Relaxed surfaces of Ca3Fe3SbSi2O14 (P321)

Miller indices refer to the conventional cell with roughly a = 8.1 Å, c = 5.1 Å. A slab's termination, or an adsorbate's site, needn't be the most stable one. Unless it was free, the lattice is the bulk crystal's, which may come from another functional.

A (10-10) slab (6 Ca, 6 Fe, 28 O, 2 Sb and 4 Si atoms, net moment 10 μB), relaxed in r2SCAN+U with the first 20 atoms held:
46
Lattice="5.0777 0 0 0 8.1255 0 0 0 29.4017" pbc="T T F"
O 3.896 2.571 11.734
O 3.896 5.286 12.198
O 1.574 7.319 12.271
O 1.181 4.331 12.75
Fe 2.539 3.047 12.942
Si 2.268 0 13.528
O 3.869 0 13.528
O 1.574 1.492 13.458
Ca 0 5.797 14.185
O 3.504 3.378 14.547
O 1.574 7.44 14.855
Ca 0 1.734 15.216
O 1.209 4.063 15.874
Si 2.81 4.063 15.874
O 3.504 5.554 15.944
Fe 2.539 7.109 16.46
O 3.896 0.268 16.652
O 3.504 3.256 17.13
O 1.181 1.223 17.203
O 1.181 6.634 17.668
O 3.11 7.06 7.616
Ca 5.032 6.273 8.433
O 3.304 1.408 8.787
Si 2.695 8.002 8.824
O 1.151 7.997 9.261
O 3.956 4.286 9.591
Fe 2.841 2.797 9.823
O 3.588 7.35 10.128
O 1.235 5.296 10.166
O 1.193 2.59 10.652
Ca 0.069 0.567 11.181
Sb 0.055 4.121 11.164
Fe 2.575 6.155 11.158
Sb 5.023 0.057 18.236
Fe 2.505 2.091 18.246
Ca 5.011 4.63 18.22
O 3.885 6.65 18.747
O 3.838 1.224 19.239
O 1.49 3.286 19.273
Fe 2.24 6.862 19.58
O 1.123 0.222 19.809
O 3.928 3.931 20.139
Si 2.384 3.937 20.578
O 1.775 5.469 20.612
Ca 0.047 2.208 20.968
O 1.968 2.997 21.786

A (11-21) slab (12 Ca, 12 Fe, 56 O, 4 Sb and 8 Si atoms, net moment 20 μB), relaxed in r2SCAN+U with the first 39 atoms held:
92
Lattice="9.5816 0 0 -0.7544 9.5518 0 0 0 27.4828" pbc="T T F"
O 8.396 4.128 11.445
O 7.219 9.309 11.406
O 0.66 2.319 11.54
Si 4.18 1.067 11.683
Ca 7.357 2.017 11.746
Ca 1.432 7.493 11.746
O 5.781 5.442 11.83
O 8.711 7.117 12.152
O 1.296 4.858 12.344
Fe 7.589 5.619 12.307
Fe 5.004 8.008 12.307
Ca 3.911 4.233 12.635
O 5.232 0.25 12.651
O 3.283 1.948 12.746
O 3.454 7.091 12.918
O 0.382 9.285 12.882
Fe 1.453 1.572 13.099
Sb 8.073 8.735 13.099
O 6.409 7.748 13.526
O 8.416 1.048 13.628
O 6.022 3.061 13.855
O 7.82 5.109 14.124
Si 3.138 6.852 14.516
O 1.083 2.669 14.578
O 1.505 7.04 14.617
O 3.351 5.231 14.712
Ca 4.877 0.853 14.918
Si 6.871 3.979 14.855
Ca 0.466 4.929 14.918
O 8.471 8.354 15.002
O 2.575 0.477 15.324
Fe 8.449 1.368 15.479
O 3.987 7.77 15.517
Fe 0.698 8.531 15.479
O 7.923 3.162 15.824
Ca 6.602 7.144 15.807
O 5.974 4.86 15.919
O 6.9 0.451 16.09
O 3.827 2.645 16.055
O -0.146 6.552 7.885
O 1.542 8.895 7.918
O 5.532 1.301 8.195
O 4.127 6.137 8.368
O 6.651 9.043 8.433
Si 7.067 1.026 8.487
O 2.976 3.091 8.614
Si 0.729 7.662 8.606
Ca 8.354 4.741 8.73
Ca 3.594 8.417 8.715
O 8.109 2.089 8.961
Fe 4.713 2.841 9.113
O 6.029 4.175 9.06
Fe 2.525 5.005 9.087
Ca 1.607 1.165 9.31
O 1.863 6.886 9.559
O 0.79 4.26 9.74
O 7.17 6.412 9.748
O -0.156 8.565 9.728
Sb 5.296 5.801 9.903
Fe 7.608 8.211 9.88
O 3.705 4.787 10.541
O 4.895 7.679 10.485
O 3.299 0.174 10.685
O 5.135 2.139 10.899
Si 0.472 3.951 11.306
Fe 4.138 4.524 16.229
Sb 1.875 2.104 16.271
O 0.25 1.123 16.708
O 1.653 3.963 16.893
O 8.528 6.089 17.244
O 0.846 8.09 17.351
Si 6.661 0.19 17.685
O 3.966 5.697 17.676
Ca 3.211 7.806 17.838
O 6.095 8.121 17.842
O 5.025 0.369 17.878
Fe 4.195 2.027 18.05
O 2.415 1.58 18.144
Ca 7.762 3.726 18.142
Si -0.08 6.982 18.182
O 5.311 3.395 18.503
O 7.552 1.135 18.595
Fe 1.477 4.283 18.865
O 1.078 6.129 18.941
Ca 0.19 0.903 18.956
O 0.101 3.16 19.208
Fe 6.754 7.175 19.342
O 8.545 7.852 19.262
Sb 4.694 5.094 19.364
O 6.669 5.298 19.468
O 4.812 6.957 19.945
O 3.124 4.21 19.969

A (21-31) slab (15 Ca, 15 Fe, 70 O, 5 Sb and 10 Si atoms, net moment 25 μB), relaxed in r2SCAN+U with the first 46 atoms held:
115
Lattice="9.5816 0 0 1.9365 12.861 0 0 0 27.9257" pbc="T T F"
Ca 2.186 0.018 11.685
O 3.283 4.148 11.667
O 5.232 2.48 11.993
Fe 5.758 0.655 12.102
Fe 1.453 3.871 12.101
O 7.82 7.551 12.222
Si 3.138 9.337 12.172
O 1.505 9.544 12.224
O 11.402 12.615 12.172
O 1.136 2.035 12.345
O 8.471 10.913 12.272
O 6.022 5.5 12.466
Sb 8.827 1.556 12.691
O 8.416 3.493 12.743
Fe 10.28 11.202 12.691
O 3.351 7.815 12.762
O 3.987 10.474 12.915
O 6.145 12.778 12.92
Ca 10.048 7.573 13.036
Si 6.871 6.636 13.209
O 7.164 0.705 13.348
O 1.083 5.299 13.264
Ca 6.602 9.939 13.351
Ca 4.877 3.622 14.041
O 5.974 7.752 14.023
O 7.923 6.084 14.349
Si 3.893 0.081 14.528
O 2.575 3.359 14.528
Fe 8.449 4.26 14.458
Fe 4.144 7.475 14.457
O 2.26 0.288 14.58
O 9.226 1.656 14.629
O 10.511 11.156 14.578
O 3.827 5.639 14.701
O 8.713 9.104 14.822
Fe 1.453 1.945 15.047
Sb 1.936 5.161 15.047
O 1.525 7.098 15.099
O 6.042 11.419 15.118
O 4.741 1.217 15.271
O 6.9 3.522 15.276
Ca 3.157 11.177 15.392
O 3.774 8.903 15.62
Si 9.562 10.241 15.565
Ca 7.357 0.682 15.707
O 9.855 4.309 15.704
O 2.278 0.351 7.62
O 0.971 4.717 8.167
O 2.571 10.884 8.162
Si 3.39 12.18 8.56
Ca 4.217 0.1 8.689
Ca 1.534 2.602 8.71
O 6.814 10.7 8.76
O 0.516 0.496 9.376
Ca 1.499 9.259 9.374
Si 10.15 5.461 9.525
O 8.529 5.935 9.723
O 4.49 11.733 9.746
O 5.811 7.832 9.798
Fe 5.247 9.726 9.768
O 5.2 4.179 9.94
O 9.877 11.229 9.903
O 3.45 2.018 9.996
O 8.756 8.945 9.951
O 1.574 6.634 10.076
Fe 8.506 0.078 10.15
Fe 7.59 7.508 10.237
Sb 7.992 10.724 10.316
O 7.736 12.736 10.383
O 10.099 4.095 10.524
O 3.496 9.165 10.573
Ca 4.009 6.353 10.72
Si 4.287 3.171 10.793
Ca 7.322 4.124 10.791
O 7.963 1.691 10.911
O 6.347 10.119 11.224
Ca 7.605 7.48 16.127
O 8.67 11.329 16.439
O 10.681 9.677 16.599
Fe 6.833 11.135 16.772
Si 6.528 3.505 16.882
O 5.463 7.047 16.944
O 1.701 1.683 17.006
O 4.984 4.027 17.001
O 2.383 5.042 16.978
Fe 1.401 7.834 17.015
Fe 4.101 5.744 17.064
O 11.224 12.684 17.073
O 6.582 9.343 17.237
O 6.44 1.895 17.275
O 9.353 6.846 17.407
Sb 4.559 8.778 17.445
Ca 4.022 1.892 17.469
O 4.087 10.697 17.467
O 3.137 7.478 17.825
Si 0.603 0.844 17.949
O 7.513 4.011 18.029
O 6.302 12.468 18.03
Ca 9.814 4.414 18.1
Ca 10.279 10.885 18.546
O 9.262 2.011 18.665
Fe 7.37 1.981 18.977
O 10.327 8.557 18.955
Si 9.388 7.224 19.083
Fe 4.67 11.535 19.123
O 3.376 12.856 19.086
Fe 6.955 9.197 19.279
O 5.062 9.318 19.341
O 8.034 10.723 19.353
O 7.42 0.059 19.478
O 7.844 7.657 19.468
O 5.44 1.671 19.675
O 9.881 5.881 19.743
Sb 7.449 12.592 19.698
O 5.876 11.978 20.584

A (20-21) slab (12 Ca, 12 Fe, 56 O, 4 Sb and 8 Si atoms, net moment 18 μB), relaxed in r2SCAN+U with the first 37 atoms held:
92
Lattice="8.1255 0 0 4.0627 12.3551 0 0 0 26.3816" pbc="T T F"
Ca 6.392 2.463 11.424
Si 4.063 11.993 11.52
O 9.617 7.062 11.628
O 2.571 4.171 11.722
O 6.902 9.897 11.686
Fe 9.141 5.258 11.848
Ca 3.468 8.347 11.848
Sb 8.125 8.347 11.848
Fe 9.141 11.436 11.848
O 6.634 0.168 11.974
O 6.902 6.798 12.01
O 9.617 9.633 12.068
Si 4.063 4.702 12.176
Ca 2.329 1.876 12.272
O 3.795 0.087 12.779
O 4.748 3.375 12.871
O 4.869 11.848 12.949
O 4.063 6.018 13.088
Fe 6.093 10.434 13.294
O 8.125 2.495 13.5
O 4.869 9.02 13.639
O 8.81 5.138 13.717
O 7.857 8.426 13.809
Ca 6.392 6.637 14.316
Si 8.125 3.811 14.412
O 9.617 11.236 14.52
O 2.839 1.715 14.578
O 10.697 8.345 14.614
Sb 4.063 0.166 14.74
Ca 7.53 0.166 14.74
Fe 5.079 3.255 14.74
Fe 9.141 9.432 14.74
O 6.634 4.342 14.866
O 6.902 10.971 14.902
O 5.554 1.451 14.96
Si 4.063 8.876 15.068
Ca 2.329 6.05 15.164
O 4.805 0.818 7.754
Fe 6.541 1.477 7.852
O 7.848 0.15 8.035
O 4.69 9.134 7.98
O 4.577 6.25 8.422
O 1.431 2.78 8.504
O 6.693 3.279 8.49
Si 4.24 7.788 8.735
Ca 10.955 10.529 8.718
Fe 1.128 0.941 8.905
Ca 3.773 4.05 9.001
Sb 8.306 4.183 9.002
O 7.496 5.979 9.007
O 6.716 12.22 8.968
O 1.798 5.307 9.068
O 10.761 8.126 9.05
Si 4.165 0.502 9.212
Fe 9.257 7.077 9.407
Ca 6.221 9.966 9.511
O 8.024 8.416 9.868
O 9.053 11.598 9.903
O 4.137 1.846 10.138
O 5.012 7.934 10.23
Fe 6.03 6.318 10.265
O 4.084 10.667 10.612
O 0.646 0.96 10.767
O 4.974 4.82 10.796
O 8.028 4.034 10.898
O 3.962 4.489 15.549
O 9.043 3.683 15.749
O 4.736 7.583 15.804
O 4.05 10.267 15.874
O 8.119 6.686 16.136
O 0.915 0.598 16.339
Fe 1.946 2.211 16.383
O 3.963 0.119 16.707
O 9.033 9.186 16.667
Ca 6.147 10.876 17.125
Fe 5.163 1.534 17.213
Si 8.141 7.905 17.202
O 5.783 3.322 17.335
Sb 4.115 4.44 17.493
O 6.677 0.496 17.583
O 3.412 2.569 17.584
O 2.411 5.295 17.578
O 6.718 8.573 17.637
Ca 8.154 4.64 17.674
Si 8.29 0.779 17.848
Fe 5.026 7.623 17.774
Ca 10.91 10.395 17.876
O 8.706 2.314 18.121
O 5.293 5.778 18.186
O 3.846 8.687 18.486
O 8.645 7.179 18.611
O 4.694 11.808 18.611

A (12-31) slab (15 Ca, 15 Fe, 70 O, 5 Sb and 10 Si atoms, net moment 25 μB), relaxed in r2SCAN+U with the first 42 atoms held:
115
Lattice="9.5816 0 0 -1.9365 12.861 0 0 0 27.3747" pbc="T T F"
Si 1.956 2.513 11.688
Fe 4.684 3.993 11.955
Sb 4.2 7.209 11.955
Si 6.443 11.904 12.222
Ca 4.916 0.364 12.3
O 2.853 3.706 12.384
O -1.505 12.034 12.391
O 2.309 7.084 12.532
Ca 8.361 2.73 12.615
O 6.127 10.366 12.718
O 5.053 5.631 12.797
O 1.007 1.976 12.922
O 5.476 2.577 12.947
O 0.87 9.615 12.869
O 7.531 0.18 12.965
O 7.795 6.94 13.081
O 0.114 4.981 13.301
Ca 8.15 9.275 13.306
O 3.172 11.073 13.267
O 1.11 12.628 13.625
Fe 1.238 0.266 13.722
O 4.611 8.034 13.708
Fe 4.577 9.912 13.722
Si -0.735 6.117 14.044
Fe 1.993 7.597 14.311
Sb 1.509 10.813 14.311
Si 5.689 2.647 14.578
O 7.322 2.778 14.747
Ca 2.225 3.968 14.656
O 0.162 7.311 14.74
O -0.382 10.688 14.888
Ca 5.67 6.335 14.971
O 5.373 1.109 15.074
O 0.116 0.358 15.225
O 2.362 9.236 15.153
O 4.84 3.784 15.321
O 7.898 5.581 15.278
O 2.785 6.181 15.303
O 5.104 10.545 15.437
O 2.418 1.816 15.623
Ca 7.395 0.018 15.662
O 7.005 8.585 15.657
O 3.911 5.012 7.72
O 2.101 3.046 8.15
Si 2.468 4.592 8.128
Ca -0.889 6.041 8.076
O -0.128 8.185 8.051
Ca 2.424 8.489 8.223
O 6.463 2.07 8.375
O 4.586 7.942 8.364
O 1.384 5.667 8.485
O 1.398 12.493 8.533
O 8.664 3.829 8.645
O 6.574 5.41 8.821
Ca 4.137 1.743 8.889
O 3.308 10.47 8.854
O 9.4 0.804 9.009
Fe 0.369 2.536 9.04
Fe 4.856 6.263 8.95
Si 2.545 11.776 9.409
Fe 7.484 0.616 9.546
Sb 6.9 3.568 9.547
Si -0.301 8.457 9.635
Ca 5.425 9.632 9.813
O 5.549 0.066 9.936
Ca -0.523 12.055 10.072
O 5.011 3.483 10.198
O 1.267 8.472 10.174
O -1.192 9.681 10.157
O -0.78 6.948 10.255
O 3.582 6.064 10.459
O 6.136 11.863 10.593
O 7.625 2.085 10.682
O 0.918 3.327 10.722
O 1.71 11.388 10.801
O 5.868 7.476 10.894
O 2.813 1.386 10.954
Ca 1.237 5.72 11.029
O 7.346 4.515 11.29
Fe 7.312 6.365 11.301
O 3.836 9.057 11.384
Fe 2.049 9.658 11.415
Fe 8.179 3.86 15.966
O 2.019 11.692 16.016
Fe 3.823 0.655 16.176
O 0.447 3.491 16.173
Si 6.192 9.76 16.416
Sb 0.772 1.406 16.72
Fe -0.564 11.073 16.812
Si 3.065 6.351 16.904
O 4.719 6.332 17.031
Ca -0.15 7.869 17.023
O 7.135 10.919 17.033
O 8.41 1.493 17.226
Ca 2.81 9.935 17.317
O 1.829 0.008 17.472
O 2.752 4.834 17.547
O 2.315 7.561 17.571
O 0.488 9.852 17.631
Ca 4.878 3.955 17.693
O 7.267 3.973 17.661
O 5.234 9.089 17.653
O 4.674 1.598 17.813
Fe 1.049 4.214 17.923
O 4.105 12.142 17.918
O -0.084 5.636 18.16
Fe 5.693 7.421 18.275
O 7.579 7.288 18.417
Si 5.846 0.716 18.457
O 0.738 2.49 18.559
Fe 8.299 2.457 18.911
Sb 7.717 5.417 18.975
O 5.828 5.668 19.336
O 6.764 1.491 19.487
O 8.316 3.999 20.095

A (10-11) slab (9 Ca, 9 Fe, 42 O, 3 Sb and 6 Si atoms, net moment 15 μB), relaxed in r2SCAN+U with the first 27 atoms held:
69
Lattice="8.1255 0 0 4.0627 8.6776 0 0 0 28.4006" pbc="T T F"
O 6.902 4.427 11.899
O 4.063 8.552 11.87
Ca 3.468 5.942 12.263
Sb 8.125 5.942 12.263
O 6.902 7.457 12.627
O 4.063 3.333 12.655
O 9.617 7.081 12.898
O 8.81 2.293 12.956
Si 8.125 0.811 13.169
Fe 5.079 0.178 13.292
O 6.634 1.161 13.773
Ca 6.392 3.507 14.02
O 7.857 5.363 14.138
O 4.869 5.98 14.176
Fe 6.093 7.428 14.322
O 0.807 0.198 14.467
O 3.795 0.816 14.505
Ca 2.329 2.671 14.623
O 2.571 5.018 14.87
Fe 9.141 6.001 15.351
Si 4.063 5.368 15.475
O 4.748 3.885 15.688
O 9.617 7.775 15.745
O 8.125 2.845 15.988
O 6.902 7.399 16.017
Sb 4.063 0.236 16.381
Ca 7.53 0.236 16.381
O 1.5 2.512 7.067
O 6.59 1.803 7.911
Ca 3.565 3.24 7.999
O 4.33 5.268 8.019
Sb 8.198 2.716 8.241
O 7.502 4.51 8.762
O 4.599 7.992 8.85
Si 4.105 6.475 9.02
O 1.798 3.762 9.344
Fe 9.202 5.46 9.547
O 10.634 6.673 9.474
Ca 6.696 0.351 9.795
O 8.158 2.033 10.085
O 4.856 3.102 10.066
Fe 6.098 4.544 10.128
O 7.918 6.596 10.425
O 4.911 6.009 10.454
Ca 6.041 8.215 10.561
O 2.755 1.722 10.946
Fe 9.415 2.919 11.145
Si 4.207 2.352 11.371
O 5.095 0.985 11.587
O 9.613 4.82 11.629
O 2.728 1.634 16.669
O 4.163 6.184 16.845
O 8.883 5.276 17.1
O 5.566 1.4 17.262
Si 8.132 3.81 17.292
Fe 5.061 3.247 17.454
O 6.624 4.233 17.862
Ca 6.163 6.635 18.099
O 10.733 7.762 18.277
Fe 2.162 1.89 18.416
O 7.888 8.47 18.389
O 0.927 0.296 18.54
Ca 2.715 5.384 18.54
O 9.01 3.218 18.55
O 3.663 3.209 18.693
Fe 5.503 0.395 19.002
Si 3.835 8.148 19.379
O 4.414 6.706 19.754
O 6.9 0.441 20.27

A (21-31) slab (15 Ca, 15 Fe, 70 O, 5 Sb and 10 Si atoms, net moment 25 μB), relaxed in r2SCAN+U with the first 46 atoms held:
115
Lattice="9.5816 0 0 1.9365 12.861 0 0 0 27.9292" pbc="T T F"
Ca 2.186 0.018 11.685
O 3.283 4.148 11.667
O 5.232 2.48 11.993
Fe 5.758 0.655 12.102
Fe 1.453 3.871 12.101
O 7.82 7.551 12.222
Si 3.138 9.337 12.172
O 1.505 9.544 12.224
O 11.402 12.615 12.172
O 1.136 2.035 12.345
O 8.471 10.913 12.272
O 6.022 5.5 12.466
Sb 8.827 1.556 12.691
O 8.416 3.493 12.743
Fe 10.28 11.202 12.691
O 3.351 7.815 12.762
O 3.987 10.474 12.915
O 6.145 12.778 12.92
Ca 10.048 7.573 13.036
Si 6.871 6.636 13.209
O 7.164 0.705 13.348
O 1.083 5.299 13.264
Ca 6.602 9.939 13.351
Ca 4.877 3.622 14.041
O 5.974 7.752 14.023
O 7.923 6.084 14.349
Si 3.893 0.081 14.528
O 2.575 3.359 14.528
Fe 8.449 4.26 14.458
Fe 4.144 7.475 14.457
O 2.26 0.288 14.58
O 9.226 1.656 14.629
O 10.511 11.156 14.578
O 3.827 5.639 14.701
O 8.713 9.104 14.822
Fe 1.453 1.945 15.047
Sb 1.936 5.161 15.047
O 1.525 7.098 15.099
O 6.042 11.419 15.118
O 4.741 1.217 15.271
O 6.9 3.522 15.276
Ca 3.157 11.177 15.392
O 3.774 8.903 15.62
Si 9.562 10.241 15.565
Ca 7.357 0.682 15.707
O 9.855 4.309 15.704
O 4.389 12.566 7.385
O 2.816 10.414 8.195
Si 3.453 11.857 8.444
Ca 4.106 0.155 8.677
O 6.766 10.723 8.78
O 0.454 0.142 9.054
Ca 1.462 9.258 9.469
O 5.624 7.763 9.696
Fe 5.143 9.771 9.695
O 4.446 11.646 9.825
O 5.096 4.082 9.917
O 8.206 6.012 9.86
O 8.712 8.955 9.881
O 9.872 11.233 9.911
Fe 8.574 0.089 10.048
O 3.438 1.786 10.222
Si 9.746 5.804 10.156
O 1.246 6.914 10.342
Fe 7.334 7.78 10.326
Sb 7.981 10.749 10.293
O 7.696 12.726 10.4
O 10.061 4.3 10.498
O 3.484 9.117 10.604
Si 4.202 3.059 10.798
Ca 7.139 3.943 10.832
Ca 4.251 6.262 10.81
O 8.015 1.689 10.893
O 6.427 9.812 11.156
Ca 7.669 7.166 16.37
O 8.642 11.32 16.397
O 10.667 9.709 16.67
Fe 1.538 7.882 16.826
Fe 6.779 11.062 16.802
O 1.601 2.067 16.95
Si 6.666 3.667 16.89
Fe 4.206 5.56 16.883
O 5.35 6.99 16.861
O 5.024 3.902 17.049
O 2.407 5.208 16.979
O 11.384 12.806 17.209
O 6.681 9.189 17.272
O 6.828 2.13 17.442
Sb 4.656 8.775 17.426
O 7.583 4.794 17.512
O 4.525 10.741 17.49
Ca 3.966 1.794 17.558
O 9.591 7.091 17.581
O 6.702 12.576 17.906
Si 0.714 1.09 17.971
O 3.027 7.861 18.006
Ca 9.83 4.463 18.082
O 9.289 2.117 18.828
Ca 10.396 10.811 18.762
O 1.953 0.539 18.878
Fe 7.463 1.64 19.164
Si 9.533 7.249 19.277
Fe 6.984 9.004 19.298
Fe 4.254 11.608 19.317
O 5.115 8.717 19.369
O 7.924 7.484 19.535
O 7.984 10.557 19.478
O 10.348 8.603 19.627
O 9.373 12.686 19.604
Sb 7.398 12.421 19.707
O 5.572 1.52 19.822
O 10.122 5.873 19.801
O 2.812 10.67 19.862
Ca 2.877 8.523 20.201
O 5.769 11.856 20.511

A (12-31) slab (15 Ca, 15 Fe, 70 O, 5 Sb and 10 Si atoms, net moment 25 μB), relaxed in r2SCAN+U with the first 43 atoms held:
115
Lattice="9.5816 0 0 -1.9365 12.861 0 0 0 27.5004" pbc="T T F"
Si 1.956 2.513 11.688
Fe 4.684 3.993 11.955
Sb 4.2 7.209 11.955
Si 6.443 11.904 12.222
Ca 4.916 0.364 12.3
O 2.853 3.706 12.384
O -1.505 12.034 12.391
O 2.309 7.084 12.532
Ca 8.361 2.73 12.615
O 6.127 10.366 12.718
O 5.053 5.631 12.797
O 1.007 1.976 12.922
O 5.476 2.577 12.947
O 0.87 9.615 12.869
O 7.531 0.18 12.965
O 7.795 6.94 13.081
O 0.114 4.981 13.301
Ca 8.15 9.275 13.306
O 3.172 11.073 13.267
O 1.11 12.628 13.625
Fe 1.238 0.266 13.722
O 4.611 8.034 13.708
Fe 4.577 9.912 13.722
Si -0.735 6.117 14.044
Fe 1.993 7.597 14.311
Sb 1.509 10.813 14.311
Si 5.689 2.647 14.578
O 7.322 2.778 14.747
Ca 2.225 3.968 14.656
O 0.162 7.311 14.74
O -0.382 10.688 14.888
Ca 5.67 6.335 14.971
O 5.373 1.109 15.074
O 0.116 0.358 15.225
O 2.362 9.236 15.153
O 4.84 3.784 15.321
O 7.898 5.581 15.278
O 2.785 6.181 15.303
O 5.104 10.545 15.437
O 2.418 1.816 15.623
Ca 7.395 0.018 15.662
O 7.005 8.585 15.657
O 0.356 3.371 15.981
O 3.845 5.137 7.752
Ca 8.637 6.13 8.034
O 2.165 3.065 8.103
Si 2.388 4.642 8.07
O 6.503 2.052 8.359
O 1.248 5.624 8.439
O -1.172 8.293 8.362
O 8.735 3.806 8.595
O 1.643 12.496 8.555
O 6.591 5.276 8.683
Ca 4.219 1.749 8.829
O -0.075 0.789 9.028
Fe 0.445 2.524 9
O 3.905 10.749 8.965
Fe 4.859 5.617 9.3
Si 2.824 11.805 9.447
Fe 7.532 0.564 9.548
Sb 7.032 3.514 9.505
Si -0.669 8.373 9.874
Ca 5.655 9.73 10.036
O 5.594 0.255 10.088
O 5.011 3.698 10.085
O 0.935 8.586 10.097
Ca -0.212 12.262 10.083
O -0.771 6.717 10.347
O 3.48 5.958 10.543
O 5.736 7.196 10.64
O 6.177 11.887 10.602
O 7.716 2.069 10.658
O 0.942 3.319 10.701
O 1.887 11.33 10.76
O 2.819 1.385 10.943
O 7.993 9.258 10.859
Ca 1.19 5.703 11.017
O 7.275 4.467 11.285
Fe 7.286 6.329 11.35
O 3.822 8.992 11.309
Fe 1.96 9.53 11.3
Fe 8.13 3.875 15.972
O 1.855 11.685 16.057
Fe 3.899 0.658 16.152
Si 6.174 9.747 16.418
Sb 0.789 1.413 16.678
Fe -0.589 11.008 16.781
Si 3.055 6.364 16.901
O 4.706 6.317 17.043
Ca -0.169 7.841 17.018
O 7.119 10.886 17.058
O 8.512 1.509 17.346
Ca 2.773 9.994 17.35
O 2.704 4.843 17.496
O 4.074 12.463 17.538
O 7.096 3.962 17.604
O 2.296 7.563 17.576
O -0.332 12.782 17.589
Ca 4.757 3.83 17.682
O 5.212 9.073 17.654
O 0.443 9.818 17.673
Fe 1.018 4.154 17.78
O 4.233 1.543 17.898
O -0.184 5.516 18.028
Fe 5.669 7.408 18.287
O 1.242 2.438 18.408
O 7.561 7.245 18.41
Si 5.345 0.478 18.684
Fe 7.828 2.404 18.823
Sb 7.656 5.365 18.936
Ca 2.553 0.702 19.395
O 6.343 1.589 19.408
O 5.798 5.663 19.383
O 2.476 12.595 19.747
O 8.278 3.886 19.984

A (01-11) slab (9 Ca, 9 Fe, 42 O, 3 Sb and 6 Si atoms, net moment 15 μB), relaxed in r2SCAN+U with the first 26 atoms held:
69
Lattice="8.1255 0 0 -4.0627 8.6776 0 0 0 27.0791" pbc="T T F"
Ca 1.734 0.536 11.326
O 4.063 7.137 11.334
Fe 2.032 4.457 11.628
O 4.063 1.776 11.921
Ca 1.734 8.378 11.929
O 1.223 6.075 12.134
O -1.491 5.698 12.406
Fe -1.016 3.03 12.657
O 7.44 1.164 12.814
O 3.256 4.139 13.048
Si 4.063 2.713 13.22
O 1.492 0.031 13.631
O 0.268 3.98 13.646
O 5.554 3.177 13.742
Sb 0 5.942 13.686
Ca 4.658 5.942 13.686
O 0.268 7.905 13.727
Si 0 0.494 14.153
O 3.256 7.746 14.325
O 3.378 2.044 14.559
Fe 3.047 0.178 14.716
O -1.491 6.186 14.967
O 1.223 5.81 15.239
Ca 1.734 3.507 15.444
O 0 1.431 15.451
Fe 2.032 7.428 15.745
O 0.746 7.553 7.827
O 1.205 3.286 7.88
Fe 1.911 1.549 7.972
Ca 1.697 5.578 8.118
O 6.667 2.219 8.307
O 3.638 1.207 8.51
Fe 6.996 0.287 8.624
O 3.448 7.102 8.67
Si 0.182 8.451 9.005
O 0.557 0.95 9.263
Sb -0.035 3.021 9.428
O 0.052 4.975 9.515
O 5.407 5.49 9.626
Ca 4.727 2.857 9.823
O 5.568 0.301 9.854
O 3.007 4.938 10.035
Si 4.021 6.265 9.985
O -0.831 7.801 10.12
Fe -1.167 5.941 10.565
O -1.423 3.105 10.82
O 1.285 2.857 10.909
O 3.994 4.826 15.937
O 5.205 0.295 16.289
Ca 5.917 2.598 16.277
O -1.496 8.617 16.512
Fe -1.19 6.112 16.859
O -0.686 4.299 17.111
Si 3.958 5.606 17.341
O 2.97 6.957 17.317
O 1.388 2.711 17.404
Ca 0.56 0.363 17.666
O 4.249 2.274 17.759
O -2.777 6.331 17.773
Sb 3.979 0.346 17.905
O -0.012 7.01 18.003
Si 0.032 3.289 18.207
O -0.908 2.004 18.292
O 3.328 4.751 18.596
Fe 2.714 2.893 18.744
O 2.511 0.936 19.091
Ca 1.614 6.114 19.248
O 1.21 8.446 19.287
O 0.794 3.991 19.451
